Relaxed crystal structures

NaCuSe (P63/mmc), relaxed in r2SCAN+rVV10:
{"group": "P6_3/mmc", "cell": {"a": 4.088, "c": 8.064}, "sites": [["Na", "2a", 0, 0, 0], ["Cu", "2c", "1/3", "2/3", 0.25], ["Se", "2d", "1/3", "2/3", 0.75]]}

NaCuS (P63/mmc), relaxed in r2SCAN+rVV10:
{"group": "P6_3/mmc", "cell": {"a": 3.888, "c": 7.942}, "sites": [["Na", "2a", 0, 0, 0], ["Cu", "2c", "1/3", "2/3", 0.25], ["S", "2d", "1/3", "2/3", 0.75]]}

NaCuS (Pnma), relaxed in r2SCAN+rVV10:
{"group": "Pnma", "cell": {"a": 6.77, "b": 3.921, "c": 7.067}, "sites": [["Na", "4c", 0.0139, 0.25, 0.6736], ["Cu", "4c", 0.1386, 0.25, 0.0612], ["S", "4c", 0.7813, 0.25, 0.119]]}
